Relaxed structures from a DFT study of the reaction MoCl5 → MoCl4* + Cl* (dissociative adsorption) on bare Co(0001)

They can include metastable forms and reference structures, such as a clean host or a free molecule. Learned potentials proposed many of the starting structures, and made any amorphous part.

A slab (Cl5Co64Mo, net moment 117.8 μB), relaxed in r2SCAN+rVV10 with the first 32 atoms held:
70
Lattice="9.8533 0 0 -4.9267 8.5332 0 0 0 25" pbc="T T F"
Co 0 1.422 6
Co 2.463 1.422 6
Co 4.927 1.422 6
Co 7.39 1.422 6
Co -1.232 3.555 6
Co 1.232 3.555 6
Co 3.695 3.555 6
Co 6.158 3.555 6
Co -2.463 5.689 6
Co 0 5.689 6
Co 2.463 5.689 6
Co 4.927 5.689 6
Co -3.695 7.822 6
Co -1.232 7.822 6
Co 1.232 7.822 6
Co 3.695 7.822 6
Co 1.232 0.711 8.001
Co 3.695 0.711 8.001
Co 6.158 0.711 8.001
Co 8.622 0.711 8.001
Co 0 2.844 8.001
Co 2.463 2.844 8.001
Co 4.927 2.844 8.001
Co 7.39 2.844 8.001
Co -1.232 4.978 8.001
Co 1.232 4.978 8.001
Co 3.695 4.978 8.001
Co 6.158 4.978 8.001
Co -2.463 7.111 8.001
Co 0 7.111 8.001
Co 2.463 7.111 8.001
Co 4.927 7.111 8.001
Co -0.004 1.425 10.045
Co 1.236 3.56 10.05
Co 3.693 3.552 10.034
Co -1.225 7.822 10.036
Co 2.462 1.404 10.074
Co 4.922 1.414 10.088
Co 7.375 1.429 10.056
Co -1.237 3.564 10.063
Co 6.148 3.564 10.078
Co -2.463 5.69 10.075
Co -0.008 5.661 10.067
Co 2.448 5.687 10.075
Co 4.939 5.7 10.068
Co -3.729 7.843 10.053
Co 1.26 7.849 10.062
Co 3.691 7.808 10.068
Co 0.01 2.843 11.945
Co 2.451 2.847 11.948
Co 3.723 4.97 11.948
Co 0.037 7.081 11.918
Co -2.485 7.163 11.923
Co 8.591 0.713 11.951
Co 1.212 0.754 12.041
Co 7.399 2.835 11.974
Co 4.899 2.868 11.972
Co 2.472 7.097 12.022
Co 4.905 7.099 12.04
Co 3.711 0.698 12.051
Co 6.146 0.729 12.064
Co -1.268 4.973 12.056
Co 1.231 4.967 12.066
Co 6.172 4.961 12.057
Cl -3.633 7.868 14.002
Cl 1.177 6.254 14.086
Cl 4.728 0.799 14.153
Cl -2.241 4.703 14.192
Mo -1.228 6.985 14.168
Cl -1.296 7.113 16.491

A slab (Cl5Co64Mo, net moment 116.2 μB), relaxed in r2SCAN+rVV10 with the first 32 atoms held:
70
Lattice="9.8533 0 0 -4.9267 8.5332 0 0 0 25" pbc="T T F"
Co 0 1.422 6
Co 2.463 1.422 6
Co 4.927 1.422 6
Co 7.39 1.422 6
Co -1.232 3.555 6
Co 1.232 3.555 6
Co 3.695 3.555 6
Co 6.158 3.555 6
Co -2.463 5.689 6
Co 0 5.689 6
Co 2.463 5.689 6
Co 4.927 5.689 6
Co -3.695 7.822 6
Co -1.232 7.822 6
Co 1.232 7.822 6
Co 3.695 7.822 6
Co 1.232 0.711 8.001
Co 3.695 0.711 8.001
Co 6.158 0.711 8.001
Co 8.622 0.711 8.001
Co 0 2.844 8.001
Co 2.463 2.844 8.001
Co 4.927 2.844 8.001
Co 7.39 2.844 8.001
Co -1.232 4.978 8.001
Co 1.232 4.978 8.001
Co 3.695 4.978 8.001
Co 6.158 4.978 8.001
Co -2.463 7.111 8.001
Co 0 7.111 8.001
Co 2.463 7.111 8.001
Co 4.927 7.111 8.001
Co 4.955 1.438 10.047
Co 7.387 1.424 10.048
Co 2.453 5.691 10.036
Co -1.242 7.815 10.047
Co 3.69 7.816 10.048
Co 0.004 1.42 10.06
Co 2.458 1.419 10.082
Co 3.694 3.535 10.07
Co -1.227 3.566 10.059
Co 1.242 3.557 10.077
Co 6.143 3.565 10.072
Co -2.46 5.657 10.06
Co -0.016 5.694 10.088
Co 4.926 5.701 10.07
Co -3.72 7.843 10.069
Co 1.208 7.832 10.075
Co 3.733 0.699 11.941
Co 8.612 0.702 11.944
Co 3.669 4.956 11.947
Co 2.471 7.118 11.946
Co 6.2 0.704 12.037
Co -0.02 2.841 11.963
Co 4.921 2.875 12.044
Co 7.4 2.869 11.955
Co 1.259 4.988 11.976
Co 6.134 4.977 12.019
Co -2.521 7.102 11.955
Co -0.016 7.1 12.046
Co 1.245 0.746 12.062
Co 2.436 2.848 12.067
Co -1.22 4.983 12.062
Co 4.908 7.111 12.056
Cl 4.963 1.329 13.994
Cl -0.398 6.108 14.127
Cl -3.753 6.534 14.058
Mo -1.882 8.197 14.066
Cl 1.582 1.689 14.185
Cl -1.763 8.173 16.394

A slab (Cl5Co64Mo, net moment 116.2 μB), relaxed in r2SCAN+rVV10 with the first 32 atoms held:
70
Lattice="9.8533 0 0 -4.9267 8.5332 0 0 0 25" pbc="T T F"
Co 0 1.422 6
Co 2.463 1.422 6
Co 4.927 1.422 6
Co 7.39 1.422 6
Co -1.232 3.556 6
Co 1.232 3.556 6
Co 3.695 3.556 6
Co 6.158 3.556 6
Co -2.463 5.689 6
Co 0 5.689 6
Co 2.463 5.689 6
Co 4.927 5.689 6
Co -3.695 7.822 6
Co -1.232 7.822 6
Co 1.232 7.822 6
Co 3.695 7.822 6
Co 1.232 0.711 8.001
Co 3.695 0.711 8.001
Co 6.158 0.711 8.001
Co 8.622 0.711 8.001
Co 0 2.844 8.001
Co 2.463 2.844 8.001
Co 4.927 2.844 8.001
Co 7.39 2.844 8.001
Co -1.232 4.978 8.001
Co 1.232 4.978 8.001
Co 3.695 4.978 8.001
Co 6.158 4.978 8.001
Co -2.463 7.111 8.001
Co 0 7.111 8.001
Co 2.463 7.111 8.001
Co 4.927 7.111 8.001
Co 2.451 1.43 10.049
Co 4.92 1.424 10.048
Co 6.149 3.524 10.049
Co 1.23 3.563 10.037
Co 4.917 5.701 10.048
Co 0.001 1.417 10.07
Co 7.395 1.431 10.072
Co -1.258 3.567 10.07
Co 3.706 3.571 10.074
Co -2.473 5.695 10.083
Co -0.012 5.679 10.077
Co 2.467 5.7 10.086
Co -3.674 7.833 10.068
Co -1.246 7.82 10.061
Co 1.228 7.814 10.059
Co 3.656 7.836 10.058
Co 3.684 0.722 11.945
Co 2.459 2.834 11.947
Co -0.012 2.879 11.946
Co 6.124 4.951 11.945
Co 6.167 0.691 11.955
Co 8.627 0.731 12.02
Co 4.892 2.812 12.036
Co 7.411 2.834 12.041
Co 1.22 4.951 11.979
Co 3.688 4.995 12.044
Co -0.001 7.13 11.962
Co 4.94 7.164 11.952
Co 1.233 0.728 12.056
Co -1.222 4.999 12.064
Co -2.448 7.082 12.066
Co 2.453 7.1 12.06
Cl 6.051 3.58 13.992
Cl 3.011 5.836 14.117
Mo 5.567 6.075 14.067
Cl -4.798 8.526 14.057
Cl -1.808 6.335 14.194
Cl 5.465 5.973 16.393

A slab (Cl5Co64Mo, net moment 117 μB), relaxed in r2SCAN+rVV10 with the first 32 atoms held:
70
Lattice="9.8533 0 0 -4.9267 8.5332 0 0 0 25" pbc="T T F"
Co 0 1.422 6
Co 2.463 1.422 6
Co 4.927 1.422 6
Co 7.39 1.422 6
Co -1.232 3.555 6
Co 1.232 3.555 6
Co 3.695 3.555 6
Co 6.158 3.555 6
Co -2.463 5.689 6
Co 0 5.689 6
Co 2.463 5.689 6
Co 4.927 5.689 6
Co -3.695 7.822 6
Co -1.232 7.822 6
Co 1.232 7.822 6
Co 3.695 7.822 6
Co 1.232 0.711 8.001
Co 3.695 0.711 8.001
Co 6.158 0.711 8.001
Co 8.622 0.711 8.001
Co 0 2.844 8.001
Co 2.463 2.844 8.001
Co 4.927 2.844 8.001
Co 7.39 2.844 8.001
Co -1.232 4.978 8.001
Co 1.232 4.978 8.001
Co 3.695 4.978 8.001
Co 6.158 4.978 8.001
Co -2.463 7.111 8.001
Co 0 7.111 8.001
Co 2.463 7.111 8.001
Co 4.927 7.111 8.001
Co 6.15 3.556 10.042
Co -0.014 5.63 10.018
Co -1.263 7.852 10.026
Co 1.276 7.861 10.013
Co -0.001 1.423 10.058
Co 2.461 1.416 10.077
Co 4.929 1.399 10.098
Co 7.382 1.425 10.077
Co 1.242 3.549 10.053
Co -1.251 3.565 10.08
Co 3.701 3.56 10.052
Co -2.444 5.7 10.082
Co 2.456 5.691 10.082
Co 4.923 5.697 10.062
Co -3.699 7.816 10.107
Co 3.706 7.818 10.091
Co 0.03 7.091 11.762
Co 0.001 2.878 11.947
Co 1.188 0.732 12.041
Co 8.606 0.735 11.999
Co 2.475 2.826 11.954
Co 4.92 2.838 11.97
Co 7.364 2.852 11.964
Co 1.246 4.955 12.03
Co 3.722 4.965 12.014
Co 6.158 4.996 11.956
Co -2.427 7.115 12.037
Co 2.45 7.095 12.018
Co 4.936 7.112 12.046
Co 3.662 0.701 12.087
Co 6.152 0.702 12.124
Co -1.224 4.976 12.144
Cl 9.68 0.014 13.885
Mo 0.129 7.049 13.968
Cl 2.28 5.758 14.092
Cl -1.92 8.288 14.242
Cl 6.209 0.548 14.517
Cl -1.046 5.016 14.523

A slab (Cl5Co64Mo, net moment 117.4 μB), relaxed in r2SCAN+rVV10 with the first 32 atoms held:
70
Lattice="9.8533 0 0 -4.9267 8.5332 0 0 0 25" pbc="T T F"
Co 0 1.422 6
Co 2.463 1.422 6
Co 4.927 1.422 6
Co 7.39 1.422 6
Co -1.232 3.555 6
Co 1.232 3.555 6
Co 3.695 3.555 6
Co 6.158 3.555 6
Co -2.463 5.689 6
Co 0 5.689 6
Co 2.463 5.689 6
Co 4.927 5.689 6
Co -3.695 7.822 6
Co -1.232 7.822 6
Co 1.232 7.822 6
Co 3.695 7.822 6
Co 1.232 0.711 8.001
Co 3.695 0.711 8.001
Co 6.158 0.711 8.001
Co 8.622 0.711 8.001
Co 0 2.844 8.001
Co 2.463 2.844 8.001
Co 4.927 2.844 8.001
Co 7.39 2.844 8.001
Co -1.232 4.978 8.001
Co 1.232 4.978 8.001
Co 3.695 4.978 8.001
Co 6.158 4.978 8.001
Co -2.463 7.111 8.001
Co 0 7.111 8.001
Co 2.463 7.111 8.001
Co 4.927 7.111 8.001
Co 7.39 1.414 10.049
Co 1.234 3.554 10.048
Co 3.695 3.551 10.038
Co -2.463 5.647 10.019
Co 2.461 5.691 10.043
Co -1.21 7.845 10.009
Co 0 1.422 10.09
Co 2.451 1.397 10.078
Co 4.939 1.43 10.068
Co -1.225 3.558 10.06
Co 6.151 3.572 10.062
Co -0.013 5.688 10.078
Co 4.938 5.717 10.126
Co 1.233 7.821 10.076
Co 3.687 7.817 10.107
Co -3.769 7.857 10.066
Co -2.472 7.128 11.791
Co 7.396 2.851 11.943
Co 3.737 0.714 12.009
Co 6.142 0.71 12.01
Co 8.597 0.738 12.023
Co -0.007 2.842 11.966
Co 2.46 2.842 11.955
Co 4.937 2.879 11.966
Co 3.675 4.946 11.956
Co 1.247 4.956 11.975
Co -0.006 7.077 12
Co 2.439 7.072 12.003
Co 1.252 0.736 12.135
Co -1.244 4.983 12.052
Co 6.181 5.001 12.079
Co 4.96 7.074 12.278
Cl 3.324 7.958 13.902
Mo -2.146 7.624 13.974
Cl 4.631 0.753 14.194
Cl -0.401 5.862 14.16
Cl 5.953 5.897 14.327
Cl 1.321 0.913 14.523

A slab (Cl5Co64Mo, net moment 116.9 μB), relaxed in r2SCAN+rVV10 with the first 32 atoms held:
70
Lattice="9.8533 0 0 -4.9267 8.5332 0 0 0 25" pbc="T T F"
Co 0 1.422 6
Co 2.463 1.422 6
Co 4.927 1.422 6
Co 7.39 1.422 6
Co -1.232 3.556 6
Co 1.232 3.556 6
Co 3.695 3.556 6
Co 6.158 3.556 6
Co -2.463 5.689 6
Co 0 5.689 6
Co 2.463 5.689 6
Co 4.927 5.689 6
Co -3.695 7.822 6
Co -1.232 7.822 6
Co 1.232 7.822 6
Co 3.695 7.822 6
Co 1.232 0.711 8.001
Co 3.695 0.711 8.001
Co 6.158 0.711 8.001
Co 8.622 0.711 8.001
Co 0 2.844 8.001
Co 2.463 2.844 8.001
Co 4.927 2.844 8.001
Co 7.39 2.844 8.001
Co -1.232 4.978 8.001
Co 1.232 4.978 8.001
Co 3.695 4.978 8.001
Co 6.158 4.978 8.001
Co -2.463 7.111 8.001
Co 0 7.111 8.001
Co 2.463 7.111 8.001
Co 4.927 7.111 8.001
Co 3.698 3.557 10.043
Co 0.009 5.631 10.019
Co -1.283 7.863 10.015
Co 1.256 7.854 10.025
Co -0.006 1.424 10.058
Co 2.463 1.426 10.077
Co 4.918 1.401 10.099
Co 7.385 1.417 10.077
Co -1.249 3.551 10.053
Co 1.244 3.565 10.08
Co 6.146 3.561 10.051
Co -2.461 5.692 10.08
Co 2.438 5.701 10.083
Co 4.924 5.698 10.061
Co -3.713 7.819 10.091
Co 3.693 7.817 10.104
Co -0.033 7.092 11.763
Co -0.006 2.879 11.947
Co 1.241 0.736 12
Co 8.659 0.731 12.041
Co 4.928 2.838 11.97
Co 7.374 2.827 11.954
Co 2.484 2.853 11.964
Co -1.25 4.956 12.031
Co 3.691 4.995 11.957
Co 6.127 4.966 12.009
Co -2.454 7.095 12.019
Co 2.425 7.115 12.03
Co 4.913 7.112 12.045
Co 3.693 0.704 12.123
Co 6.186 0.702 12.092
Co 1.22 4.977 12.143
Cl 0.168 0.01 13.884
Mo -0.128 7.065 13.961
Cl -2.273 5.773 14.095
Cl 1.912 8.31 14.252
Cl 3.634 0.554 14.515
Cl 1.048 5.038 14.525
